Relaxed surfaces of In2AsBiS6 (Cm)

Miller indices refer to the conventional cell with roughly a = 18.7 Å, b = 3.8 Å, c = 13.1 Å, beta = 96.7°. A slab's termination, or an adsorbate's site, needn't be the most stable one. Unless it was free, the lattice is the bulk crystal's, which may come from another functional.

A (010) slab (8 As, 8 Bi, 16 In and 48 S atoms), relaxed in r2SCAN+rVV10 with the first 40 atoms held:
80
Lattice="13.2085 0 0 1.9434 18.6227 0 0 0 20.0909" pbc="T T F"
S 12.221 0.033 9.107
In 10.02 1.606 9.107
In 3.05 1.858 9.107
S 0.868 3.254 9.107
S 7.957 3.252 9.107
S 5.638 5.938 9.107
S 11.904 6.206 9.107
In 7.729 7.488 9.107
In 0.933 7.702 9.107
S 3.265 9.418 9.107
S 9.917 9.375 9.107
Bi 7.643 11.206 9.107
As 14.103 11.316 9.107
S 5.199 12.424 9.107
S 12.086 12.375 9.107
S 9.923 15.482 9.107
S 2.871 15.573 9.107
Bi 5.347 16.664 9.107
As 11.884 16.678 9.107
S 7.68 18.381 9.107
S 2.293 0.106 10.984
S 8.945 0.064 10.984
Bi 6.671 1.894 10.984
As 13.132 2.005 10.984
S 4.228 3.112 10.984
S 11.114 3.064 10.984
S 8.952 6.171 10.984
S 1.899 6.261 10.984
Bi 4.375 7.352 10.984
As 10.912 7.366 10.984
S 6.708 9.069 10.984
S 13.193 9.345 10.984
In 10.991 10.917 10.984
In 4.022 11.169 10.984
S 1.839 12.565 10.984
S 8.929 12.563 10.984
S 6.61 15.249 10.984
S 12.875 15.517 10.984
In 8.7 16.799 10.984
In 1.905 17.013 10.984
S 5.542 9.362 6.486
S 8.318 0.119 6.848
Bi 4.6 6.915 6.832
Bi 6.944 2.372 6.861
S 8.966 12.1 6.913
S 3.933 18.272 6.988
S 4.442 2.243 7.061
S 2.135 6.714 7.117
S 8.836 6.724 7.091
S 6.735 15.495 7.063
S 11.063 2.768 7.197
S 13.116 9.594 7.289
In 11.052 10.978 7.336
S 12.849 15.807 7.261
In 3.952 11.023 7.393
S 1.928 12.443 7.365
In 8.646 16.893 7.366
In 1.896 16.986 7.379
As 13.069 1.868 7.556
As 10.828 7.624 7.591
As 14.041 11.179 12.535
As 11.8 16.935 12.5
In 2.98 1.712 12.698
S 0.956 3.131 12.726
In 7.674 7.582 12.725
In 0.925 7.675 12.712
S 12.144 0.283 12.802
In 10.08 1.667 12.755
S 11.877 6.495 12.83
S 12.035 12.079 12.894
S 5.763 6.184 13.028
S 5.413 11.554 13.03
S 3.106 16.025 12.974
S 9.808 16.035 13
S 2.961 8.961 13.103
S 7.994 2.789 13.178
S 9.289 9.43 13.243
Bi 7.915 11.683 13.23
Bi 5.571 16.226 13.259
S 4.57 0.05 13.605

A (010) slab with H added as an adsorbate (8 As, 8 Bi, 1 H, 16 In and 48 S atoms, net moment 1 μB), relaxed in r2SCAN+rVV10 with the first 40 atoms held:
81
Lattice="13.2085 0 0 1.9434 18.6227 0 0 0 20.0909" pbc="T T F"
S 5.542 9.362 5.236
S 8.318 0.119 5.598
Bi 6.944 2.372 5.611
Bi 4.6 6.915 5.582
S 8.966 12.1 5.663
S 3.933 18.272 5.738
S 4.442 2.243 5.811
S 8.836 6.724 5.841
S 6.735 15.495 5.813
S 11.063 2.768 5.947
S 2.135 6.714 5.867
S 13.116 9.594 6.039
S 12.849 15.807 6.011
In 3.952 11.023 6.143
In 11.052 10.978 6.086
S 1.928 12.443 6.115
In 8.646 16.893 6.116
In 1.896 16.986 6.129
As 13.069 1.868 6.306
As 10.828 7.624 6.341
S 12.221 0.033 7.857
In 10.02 1.606 7.857
In 3.05 1.858 7.857
S 0.868 3.254 7.857
S 7.957 3.252 7.857
S 5.638 5.938 7.857
S 11.904 6.206 7.857
In 7.729 7.488 7.857
In 0.933 7.702 7.857
S 3.265 9.418 7.857
S 9.917 9.375 7.857
Bi 7.643 11.206 7.857
As 14.103 11.316 7.857
S 5.199 12.424 7.857
S 12.086 12.375 7.857
S 9.923 15.482 7.857
S 2.871 15.573 7.857
Bi 5.347 16.664 7.857
As 11.884 16.678 7.857
S 7.68 18.381 7.857
S 6.568 9.079 9.318
S 2.304 0.145 9.452
S 1.904 6.054 9.612
In 3.985 11.166 9.593
In 8.561 16.779 9.619
In 2.157 17.136 9.65
S 4.131 3.331 9.718
Bi 4.325 7.306 9.738
S 11.246 3.072 9.797
In 10.902 10.97 9.753
S 12.91 15.865 9.842
S 8.94 0.264 9.892
Bi 6.387 2.066 9.853
S 8.865 6.191 9.856
S 8.67 12.488 9.934
As 10.883 7.254 9.955
S 13.311 9.264 9.987
S 1.839 12.464 10.059
S 6.439 15.498 10.281
As 12.549 1.625 11.149
In 2.883 1.753 11.281
In 7.43 7.763 11.346
As 11.788 17.288 11.325
In 9.483 2.476 11.452
In 13.916 7.152 11.471
As 14.046 10.98 11.482
S 11.689 6.115 11.66
S 9.835 16.319 11.692
S 7.335 3.429 11.792
S 5.067 10.779 11.76
S 12.048 11.869 11.772
S 5.486 6.438 11.887
S 2.934 16.888 11.973
S 0.911 2.937 12.062
Bi 7.47 11.591 12.083
S 4.645 0.377 12.281
Bi 5.457 16.686 12.35
S 8.807 9.45 12.409
S 11.182 1.63 12.945
H 3.117 7.515 12.905
S 1.912 7.835 13.425

A (010) slab (8 As, 8 Bi, 16 In and 48 S atoms), relaxed in r2SCAN+rVV10 with the first 40 atoms held:
80
Lattice="13.2085 0 0 1.9434 18.6227 0 0 0 20.0909" pbc="T T F"
S 5.542 9.362 5.236
S 8.318 0.119 5.598
Bi 6.944 2.372 5.611
Bi 4.6 6.915 5.582
S 8.966 12.1 5.663
S 3.933 18.272 5.738
S 4.442 2.243 5.811
S 8.836 6.724 5.841
S 6.735 15.495 5.813
S 11.063 2.768 5.947
S 2.135 6.714 5.867
S 13.116 9.594 6.039
S 12.849 15.807 6.011
In 3.952 11.023 6.143
In 11.052 10.978 6.086
S 1.928 12.443 6.115
In 8.646 16.893 6.116
In 1.896 16.986 6.129
As 13.069 1.868 6.306
As 10.828 7.624 6.341
S 12.221 0.033 7.857
In 10.02 1.606 7.857
In 3.05 1.858 7.857
S 0.868 3.254 7.857
S 7.957 3.252 7.857
S 5.638 5.938 7.857
S 11.904 6.206 7.857
In 7.729 7.488 7.857
In 0.933 7.702 7.857
S 3.265 9.418 7.857
S 9.917 9.375 7.857
Bi 7.643 11.206 7.857
As 14.103 11.316 7.857
S 5.199 12.424 7.857
S 12.086 12.375 7.857
S 9.923 15.482 7.857
S 2.871 15.573 7.857
Bi 5.347 16.664 7.857
As 11.884 16.678 7.857
S 7.68 18.381 7.857
S 6.56 9.094 9.307
S 2.297 0.138 9.446
S 1.884 6.053 9.535
In 4.045 11.101 9.618
In 8.565 16.785 9.617
S 4.124 3.328 9.737
In 2.153 17.129 9.651
Bi 6.391 2.082 9.84
S 11.246 3.056 9.818
S 8.962 6.156 9.802
In 10.984 11.02 9.821
S 8.843 12.577 9.774
S 12.914 15.858 9.841
S 8.939 0.244 9.902
As 10.954 7.209 9.896
S 13.111 9.409 10.014
S 1.926 12.439 10.086
Bi 4.202 7.414 10.218
S 6.463 15.462 10.261
As 12.553 1.605 11.157
In 2.901 1.718 11.285
In 7.643 7.849 11.254
As 11.785 17.264 11.33
In 0.785 7.27 11.394
In 9.477 2.436 11.465
As 14.01 11.051 11.51
S 11.808 6.152 11.643
S 5.363 11.06 11.738
S 12.095 12.165 11.723
S 9.833 16.285 11.687
S 7.348 3.44 11.777
S 9.297 9.584 11.848
Bi 7.785 11.715 11.976
S 2.943 16.852 11.967
S 0.925 2.904 12.069
S 5.806 6.635 12.15
S 4.656 0.322 12.272
S 2.717 8.344 12.28
Bi 5.464 16.633 12.334
S 11.188 1.611 12.956

A (010) slab (8 As, 8 Bi, 16 In and 48 S atoms), relaxed in HSE06+D4 with the first 40 atoms held:
80
Lattice="13.2085 0 0 1.9434 18.6227 0 0 0 20.0909" pbc="T T F"
S 5.542 9.362 5.236
S 8.318 0.119 5.598
Bi 6.944 2.372 5.611
Bi 4.6 6.915 5.582
S 8.966 12.1 5.663
S 3.933 18.272 5.738
S 4.442 2.243 5.811
S 8.836 6.724 5.841
S 6.735 15.495 5.813
S 11.063 2.768 5.947
S 2.135 6.714 5.867
S 13.116 9.594 6.039
S 12.849 15.807 6.011
In 3.952 11.023 6.143
In 11.052 10.978 6.086
S 1.928 12.443 6.115
In 8.646 16.893 6.116
In 1.896 16.986 6.129
As 13.069 1.868 6.306
As 10.828 7.624 6.341
S 12.221 0.033 7.857
In 10.02 1.606 7.857
In 3.05 1.858 7.857
S 0.868 3.254 7.857
S 7.957 3.252 7.857
S 5.638 5.938 7.857
S 11.904 6.206 7.857
In 7.729 7.488 7.857
In 0.933 7.702 7.857
S 3.265 9.418 7.857
S 9.917 9.375 7.857
Bi 7.643 11.206 7.857
As 14.103 11.316 7.857
S 5.199 12.424 7.857
S 12.086 12.375 7.857
S 9.923 15.482 7.857
S 2.871 15.573 7.857
Bi 5.347 16.664 7.857
As 11.884 16.678 7.857
S 7.68 18.381 7.857
S 6.557 9.093 9.274
S 2.297 0.139 9.417
S 1.896 6.06 9.513
In 4.038 11.103 9.592
In 8.564 16.789 9.588
In 2.154 17.138 9.622
S 4.137 3.321 9.701
S 8.849 12.561 9.742
Bi 6.397 2.089 9.796
S 11.263 3.05 9.779
S 8.981 6.169 9.761
As 10.963 7.228 9.845
In 10.985 11.012 9.783
S 12.907 15.877 9.812
S 8.94 0.253 9.86
S 13.107 9.411 9.959
S 1.914 12.414 10.048
Bi 4.206 7.421 10.146
S 6.471 15.482 10.236
As 12.554 1.595 11.084
In 2.894 1.724 11.239
In 7.633 7.836 11.203
In 0.789 7.293 11.342
As 11.79 17.29 11.277
In 9.487 2.45 11.408
As 14.012 11.021 11.453
S 11.823 6.177 11.587
S 9.844 16.317 11.638
S 7.363 3.45 11.708
S 5.37 11.038 11.687
S 12.098 12.132 11.674
S 9.28 9.571 11.781
Bi 7.783 11.685 11.914
S 2.957 16.877 11.92
S 0.913 2.891 12.003
S 5.792 6.632 12.079
S 4.646 0.326 12.206
S 2.72 8.402 12.169
Bi 5.466 16.656 12.281
S 11.189 1.59 12.875

A (010) slab with H added as an adsorbate (8 As, 8 Bi, 1 H, 16 In and 48 S atoms, net moment 1 μB), relaxed in HSE06+D4 with the first 40 atoms held:
81
Lattice="13.2085 0 0 1.9434 18.6227 0 0 0 20.0909" pbc="T T F"
S 5.542 9.362 5.236
S 8.318 0.119 5.598
Bi 6.944 2.372 5.611
Bi 4.6 6.915 5.582
S 8.966 12.1 5.663
S 3.933 18.272 5.738
S 4.442 2.243 5.811
S 8.836 6.724 5.841
S 6.735 15.495 5.813
S 11.063 2.768 5.947
S 2.135 6.714 5.867
S 13.116 9.594 6.039
S 12.849 15.807 6.011
In 3.952 11.023 6.143
In 11.052 10.978 6.086
S 1.928 12.443 6.115
In 8.646 16.893 6.116
In 1.896 16.986 6.129
As 13.069 1.868 6.306
As 10.828 7.624 6.341
S 12.221 0.033 7.857
In 10.02 1.606 7.857
In 3.05 1.858 7.857
S 0.868 3.254 7.857
S 7.957 3.252 7.857
S 5.638 5.938 7.857
S 11.904 6.206 7.857
In 7.729 7.488 7.857
In 0.933 7.702 7.857
S 3.265 9.418 7.857
S 9.917 9.375 7.857
Bi 7.643 11.206 7.857
As 14.103 11.316 7.857
S 5.199 12.424 7.857
S 12.086 12.375 7.857
S 9.923 15.482 7.857
S 2.871 15.573 7.857
Bi 5.347 16.664 7.857
As 11.884 16.678 7.857
S 7.68 18.381 7.857
S 6.571 9.072 9.289
S 2.312 0.145 9.425
S 1.93 6.068 9.574
In 3.975 11.172 9.562
In 8.558 16.78 9.589
In 2.164 17.154 9.616
S 4.149 3.321 9.687
Bi 4.345 7.318 9.706
In 10.866 10.991 9.703
S 8.943 0.273 9.845
Bi 6.401 2.075 9.811
S 11.261 3.059 9.762
S 8.891 6.191 9.804
S 12.897 15.883 9.81
As 10.911 7.23 9.862
S 8.636 12.491 9.926
S 13.295 9.248 9.952
S 1.816 12.433 10.019
S 6.45 15.509 10.258
As 12.555 1.617 11.067
In 2.882 1.756 11.241
In 7.457 7.745 11.297
As 11.793 17.317 11.266
In 9.497 2.485 11.409
In 13.912 7.122 11.424
As 14.035 10.93 11.416
S 11.708 6.077 11.566
S 9.84 16.365 11.648
S 7.36 3.441 11.729
S 5.068 10.753 11.703
S 12.033 11.812 11.719
S 5.516 6.431 11.829
S 2.94 16.907 11.923
S 0.904 2.932 11.982
Bi 7.45 11.57 12.047
S 4.639 0.375 12.22
S 8.809 9.452 12.332
Bi 5.454 16.703 12.294
S 11.195 1.596 12.861
H 3.107 7.46 12.877
S 1.907 7.851 13.355
